Relaxed structures from a DFT study of the intrinsic stacking fault on (111) in a random fcc Al0.917Mg0.083 alloy

They can include metastable forms and reference structures, such as a clean host or a free molecule. Learned potentials proposed many of the starting structures, and made any amorphous part.

The alloy (Al66Mg6), relaxed in r2SCAN:
72
Lattice="8.5536 -4.9384 0 0 9.8768 0 -1.4256 0.8231 14.0211" pbc="T T T"
Al 5.683 -3.246 1.146
Al 4.231 4.103 1.143
Mg 7.155 4.095 1.12
Al 1.476 -0.788 1.202
Al 4.276 -0.823 1.171
Al 7.114 -0.836 1.175
Al 2.858 1.644 1.167
Al 5.687 1.601 1.166
Al 0.017 1.674 1.173
Al 1.417 4.113 1.171
Al -0.01 6.521 1.207
Al 2.869 6.582 1.202
Al 7.135 -2.452 3.501
Al 4.266 -2.43 3.513
Al 0.038 0.001 3.527
Al 2.865 0.005 3.527
Al 5.704 -0.014 3.513
Al 4.285 2.425 3.479
Al 7.147 2.423 3.527
Al 1.418 2.456 3.491
Al -0.002 4.92 3.523
Mg 5.681 4.939 3.511
Al 2.81 4.954 3.488
Al 1.424 7.415 3.514
Al 7.142 -4.081 5.836
Al 2.859 -1.641 5.836
Al 5.706 -1.642 5.832
Al 1.42 0.795 5.844
Al 4.294 0.789 5.837
Al 7.127 0.813 5.842
Al -0.021 3.296 5.832
Mg 2.863 3.291 5.828
Al 5.723 3.256 5.838
Al 1.416 5.783 5.832
Al 0.017 8.224 5.815
Al 4.282 5.803 5.867
Al 0.02 6.575 8.145
Al 5.688 -3.256 8.178
Al 1.464 -0.821 8.166
Al 4.276 -0.82 8.169
Al 7.11 -0.823 8.155
Al 2.853 1.624 8.188
Al 5.686 1.618 8.171
Al 0.023 1.686 8.171
Al 1.424 4.12 8.17
Al 4.26 4.123 8.2
Mg 7.138 4.127 8.165
Al 2.853 6.586 8.171
Al 4.278 -2.453 10.494
Al 7.111 -2.484 10.489
Al 0.025 0.021 10.497
Al 2.85 0.001 10.502
Al 5.663 -0.005 10.498
Al 1.439 2.457 10.504
Al 4.264 2.462 10.492
Al 7.091 2.471 10.496
Al 2.874 4.942 10.5
Al 5.697 4.948 10.509
Mg -0.005 4.951 10.527
Al 1.45 7.438 10.477
Al 7.144 -4.065 12.806
Al 2.88 -1.64 12.839
Al 5.699 -1.647 12.836
Al 4.255 0.806 12.835
Al 1.442 0.853 12.837
Al 2.848 3.293 12.839
Al 5.648 3.252 12.806
Al 4.274 5.775 12.798
Al 7.064 0.797 12.863
Al 0.006 3.287 12.862
Al 1.465 5.757 12.866
Mg -0.019 8.227 12.867

The alloy (Al66Mg6), relaxed in r2SCAN:
72
Lattice="8.5536 -4.9384 0 0 9.8768 0 0 -1.6461 14.0318" pbc="T T T"
Al 7.114 -4.082 1.149
Al 5.71 -1.661 1.139
Al 4.279 0.821 1.139
Al 7.102 0.773 1.121
Al 1.439 0.854 1.145
Al 2.844 3.286 1.143
Al 5.643 3.297 1.118
Al 4.283 5.764 1.145
Al 2.918 -1.65 1.167
Al 8.549 -1.659 1.151
Al 1.448 5.71 1.18
Mg 0.001 8.243 1.159
Al 4.285 -2.47 3.511
Al 7.128 -2.479 3.504
Al 5.705 -0.064 3.472
Al 0.01 0.049 3.525
Al 2.84 -0.006 3.468
Al 1.427 2.474 3.508
Al 4.227 2.506 3.475
Mg 7.093 2.452 3.518
Al 0.012 4.901 3.49
Al 2.852 4.95 3.504
Al 5.682 4.969 3.493
Al 1.474 7.405 3.534
Al 7.115 -4.112 5.835
Al 5.712 -1.681 5.847
Al 8.552 -1.653 5.844
Al 1.408 0.832 5.84
Mg 4.288 0.828 5.811
Al 7.148 0.783 5.847
Al 2.841 3.321 5.841
Al 1.431 5.755 5.816
Al 4.278 5.767 5.843
Al 2.84 -1.663 5.851
Al 5.7 3.336 5.873
Al 0.004 8.263 5.857
Al 1.441 4.105 8.146
Al 5.699 -3.295 8.173
Al 8.534 -3.296 8.152
Al 7.11 -0.852 8.175
Al 1.449 -0.784 8.171
Al 4.286 -0.837 8.188
Al 2.858 1.652 8.172
Al 5.686 1.656 8.196
Al 4.274 4.121 8.173
Al 7.109 4.15 8.174
Mg 0.006 6.596 8.176
Al 2.887 6.587 8.163
Al 8.533 -4.955 10.498
Al 4.276 -2.47 10.515
Al 7.091 -2.475 10.509
Al 2.868 -0.017 10.513
Al 5.692 -0.007 10.503
Al 8.513 -0.001 10.503
Mg 1.424 2.479 10.518
Al 4.306 2.475 10.513
Al 7.114 2.483 10.527
Al 5.702 4.946 10.508
Al 2.89 4.96 10.478
Al 1.447 7.437 10.505
Al 7.131 -4.112 12.825
Al 5.692 -1.654 12.833
Al 4.269 0.815 12.825
Al 7.079 0.818 12.808
Al 5.717 3.301 12.844
Al 8.538 3.329 12.815
Mg 1.445 5.736 12.826
Al 4.32 5.759 12.828
Al 8.526 -1.667 12.87
Al 2.867 -1.635 12.85
Al 1.424 0.807 12.853
Al 2.897 3.268 12.859

The alloy (Al66Mg6), relaxed in r2SCAN:
72
Lattice="8.5536 -4.9384 0 0 9.8768 0 1.4256 0.8231 14.0301" pbc="T T T"
Al 5.713 -1.641 1.133
Al 8.548 -1.649 1.14
Al 1.442 0.84 1.148
Al 4.281 0.824 1.136
Al 7.117 0.802 1.147
Al 2.85 3.28 1.142
Al 5.66 3.286 1.107
Mg 8.562 3.285 1.148
Al 4.287 5.766 1.147
Al 7.109 5.808 1.118
Al 1.448 5.71 1.166
Al 2.91 8.233 1.153
Al 8.562 -3.253 3.477
Al 4.291 -0.828 3.48
Al 7.124 -0.829 3.476
Al 2.858 1.649 3.488
Al 5.68 1.599 3.452
Al 8.571 1.594 3.514
Al 1.416 4.108 3.486
Al 4.216 4.118 3.458
Mg 7.125 4.137 3.495
Al 2.855 6.581 3.482
Al 5.692 6.626 3.489
Al 1.493 9.063 3.498
Al 5.712 -1.652 5.84
Al 8.547 -1.631 5.835
Al 4.257 0.775 5.84
Al 7.121 0.781 5.83
Al 1.425 0.857 5.805
Al 2.805 3.309 5.835
Mg 5.673 3.273 5.847
Al 8.586 3.276 5.844
Al 1.42 5.762 5.839
Al 4.264 5.779 5.823
Al 2.88 8.215 5.812
Al 7.154 5.81 5.864
Al 8.541 -3.261 8.179
Al 4.316 -0.826 8.179
Al 7.122 -0.831 8.185
Al 5.702 1.62 8.202
Al 8.529 1.622 8.169
Al 2.872 1.691 8.171
Al 1.401 4.118 8.167
Al 4.273 4.125 8.19
Al 7.109 4.123 8.213
Al 2.867 6.575 8.15
Al 5.704 6.578 8.169
Mg 1.436 9.074 8.158
Al 7.128 -2.464 10.502
Al 2.876 0.029 10.5
Al 5.708 -0.004 10.519
Al 8.519 -0.011 10.506
Al 1.409 2.452 10.498
Al 4.294 2.453 10.512
Al 7.12 2.464 10.505
Al 5.727 4.946 10.511
Mg 2.845 4.951 10.529
Al 8.543 4.95 10.524
Al 1.381 7.407 10.494
Al 4.312 7.428 10.473
Al 5.741 -1.644 12.84
Al 8.553 -1.635 12.828
Al 7.119 0.817 12.846
Al 1.412 0.863 12.822
Al 5.692 3.287 12.833
Al 8.504 3.282 12.821
Al 7.134 5.767 12.838
Mg 2.868 8.205 12.812
Al 4.288 0.838 12.853
Al 2.846 3.281 12.865
Al 1.387 5.742 12.876
Al 4.32 5.738 12.869

The alloy (Al66Mg6), relaxed in r2SCAN:
72
Lattice="8.5536 -4.9384 0 0 9.8768 0 -1.4256 0.8231 14.0186" pbc="T T T"
Al 7.108 -4.072 1.139
Al 5.704 -1.642 1.148
Al 4.275 0.818 1.144
Al 2.848 3.282 1.148
Al 5.656 3.285 1.129
Al 2.902 -1.64 1.17
Al 1.437 0.839 1.152
Al 7.116 0.796 1.151
Al -0.004 3.29 1.157
Al 1.446 5.714 1.178
Al 4.282 5.769 1.151
Mg -0.003 8.229 1.157
Al 5.702 1.603 3.449
Al 5.682 -3.248 3.474
Al 1.472 -0.814 3.502
Al 4.283 -0.814 3.482
Al 7.129 -0.838 3.477
Al 2.853 1.64 3.462
Al 0.011 1.663 3.472
Al 1.434 4.097 3.487
Al 4.235 4.136 3.456
Mg 7.099 4.115 3.531
Al 0.024 6.531 3.499
Al 2.851 6.598 3.479
Al 7.131 -2.478 5.818
Al 4.263 -2.435 5.816
Al 0.047 0.032 5.817
Al 2.853 -0.003 5.819
Al 5.724 -0.046 5.817
Al 7.177 2.378 5.82
Al 1.421 2.466 5.818
Mg 4.312 2.491 5.838
Al 0.014 4.902 5.808
Al 2.826 4.986 5.814
Al 5.644 5.036 5.816
Al 1.429 7.422 5.826
Al 7.111 -0.852 8.15
Al 1.454 4.1 8.147
Mg 7.11 4.119 8.127
Al 0.026 6.56 8.139
Al 5.664 -3.252 8.174
Al 1.46 -0.802 8.163
Al 4.272 -0.82 8.171
Al 2.852 1.638 8.202
Al 5.719 1.583 8.203
Al 0.023 1.677 8.174
Al 4.238 4.156 8.202
Al 2.846 6.602 8.169
Al 4.27 -2.464 10.512
Al 7.104 -2.493 10.499
Al 0.013 0.029 10.498
Al 2.853 0 10.522
Al 5.665 -0.022 10.516
Al 1.446 2.457 10.515
Al 4.271 2.468 10.511
Al 7.089 2.476 10.498
Mg -0.006 4.941 10.505
Al 2.871 4.941 10.517
Al 5.691 4.949 10.526
Al 1.454 7.431 10.473
Al 7.113 -4.076 12.818
Al 2.886 -1.646 12.836
Al 5.7 -1.647 12.831
Al 1.439 0.841 12.841
Al 4.268 0.816 12.834
Al 2.84 3.288 12.827
Al 5.652 3.282 12.818
Al 4.276 5.768 12.839
Mg 0.015 8.209 12.816
Al 7.09 0.796 12.864
Al -0.007 3.276 12.853
Al 1.458 5.739 12.855

The alloy (Al66Mg6), relaxed in r2SCAN:
72
Lattice="8.5536 -4.9384 0 0 9.8768 0 0 -1.6461 14.0262" pbc="T T T"
Al 7.105 -4.071 1.129
Al 4.277 0.816 1.144
Al 7.11 0.795 1.15
Al 5.651 3.285 1.118
Mg -0.001 8.223 1.145
Al 2.899 -1.646 1.158
Al 5.701 -1.641 1.153
Al 8.55 -1.649 1.154
Al 1.436 0.839 1.152
Al 2.85 3.285 1.151
Al 1.44 5.715 1.172
Al 4.279 5.768 1.15
Al 5.685 -3.26 3.487
Al 1.469 -0.818 3.502
Al 4.284 -0.825 3.488
Al 7.127 -0.831 3.485
Al 2.843 1.636 3.467
Al 5.702 1.601 3.45
Al 0.007 1.666 3.471
Al 1.43 4.11 3.493
Al 4.239 4.136 3.465
Mg 7.099 4.116 3.501
Al 0.017 6.535 3.502
Al 2.857 6.59 3.482
Al 4.284 -2.472 5.806
Al 7.124 -2.47 5.8
Al 0.015 0.03 5.816
Al 2.85 -0.034 5.821
Al 5.706 -0.041 5.806
Al 7.152 2.432 5.816
Al 1.401 2.483 5.793
Mg 4.289 2.465 5.811
Al 0.002 4.937 5.818
Al 2.842 4.963 5.81
Al 1.442 7.399 5.793
Al 5.714 4.974 5.85
Al 5.696 -1.65 8.145
Al 8.524 -1.623 8.124
Al 7.08 0.804 8.143
Al 1.445 0.85 8.118
Al 2.855 3.316 8.144
Al 1.452 5.732 8.147
Al 4.298 5.769 8.148
Al 7.132 -4.066 8.166
Al 2.893 -1.669 8.152
Al 4.267 0.795 8.175
Al 5.689 3.299 8.187
Mg 0.009 8.229 8.173
Al 8.545 -4.938 10.537
Al 4.281 -2.469 10.515
Al 7.083 -2.447 10.508
Al 2.85 -0.027 10.497
Al 5.672 -0.008 10.505
Al 8.492 0.032 10.459
Mg 1.421 2.503 10.504
Al 4.309 2.472 10.516
Al 7.108 2.463 10.531
Al 2.921 4.959 10.473
Al 5.726 4.952 10.5
Al 1.452 7.413 10.505
Al 7.126 -4.102 12.841
Al 4.259 0.815 12.831
Al 7.072 0.805 12.825
Al 5.711 3.3 12.846
Al 8.545 3.333 12.837
Mg 1.437 5.731 12.798
Al 4.32 5.763 12.844
Al 5.688 -1.652 12.854
Al 8.511 -1.662 12.877
Al 2.862 -1.631 12.852
Al 1.43 0.819 12.869
Al 2.892 3.269 12.873

The alloy (Al66Mg6), relaxed in r2SCAN:
72
Lattice="8.5536 -4.9384 0 0 9.8768 0 1.4256 0.8231 14.0228" pbc="T T T"
Al 1.43 0.837 1.147
Al 7.113 0.801 1.149
Al 5.646 3.288 1.135
Mg 8.549 3.295 1.141
Al 4.27 5.773 1.144
Al 7.101 5.807 1.143
Al 5.698 -1.638 1.163
Al 8.55 -1.645 1.174
Al 4.273 0.815 1.152
Al 2.841 3.293 1.158
Al 1.448 5.723 1.175
Al 2.895 8.236 1.181
Al 5.704 1.605 3.45
Al 8.561 -3.274 3.473
Al 4.279 -0.819 3.499
Al 7.128 -0.833 3.481
Al 2.839 1.638 3.456
Al 8.571 1.597 3.498
Al 1.426 4.106 3.492
Al 4.236 4.146 3.457
Mg 7.101 4.116 3.513
Al 2.854 6.595 3.485
Al 5.682 6.618 3.482
Al 1.465 9.059 3.507
Al 7.129 -2.469 5.8
Al 2.841 -0.024 5.827
Al 5.716 -0.035 5.821
Al 8.551 -0.012 5.818
Al 7.15 2.429 5.827
Al 1.401 2.479 5.808
Mg 4.287 2.472 5.792
Al 2.841 4.965 5.815
Al 5.704 4.979 5.85
Al 8.568 4.971 5.828
Al 1.438 7.401 5.802
Al 4.283 7.408 5.821
Al 5.707 -1.658 8.138
Al 8.538 -1.654 8.118
Al 2.853 3.297 8.135
Al 1.435 5.747 8.123
Al 2.887 8.233 8.129
Al 4.293 0.812 8.157
Al 7.125 0.787 8.156
Al 1.454 0.868 8.157
Al 5.688 3.301 8.164
Mg 8.559 3.299 8.166
Al 4.273 5.76 8.151
Al 7.106 5.793 8.15
Al 2.856 6.596 10.446
Al 8.512 -3.316 10.479
Al 4.318 -0.813 10.453
Al 7.105 -0.843 10.485
Al 2.899 1.62 10.499
Al 5.728 1.642 10.481
Al 8.557 1.659 10.526
Mg 1.425 4.092 10.503
Al 4.302 4.102 10.485
Al 7.099 4.13 10.51
Al 5.683 6.587 10.493
Al 1.436 9.089 10.47
Al 5.739 -1.635 12.838
Al 4.31 0.839 12.843
Al 7.133 0.817 12.835
Al 1.395 0.884 12.796
Al 5.697 3.285 12.835
Al 8.494 3.294 12.826
Al 4.281 5.72 12.825
Al 7.107 5.769 12.839
Mg 2.871 8.229 12.801
Al 8.527 -1.647 12.868
Al 2.87 3.28 12.871
Al 1.42 5.746 12.873
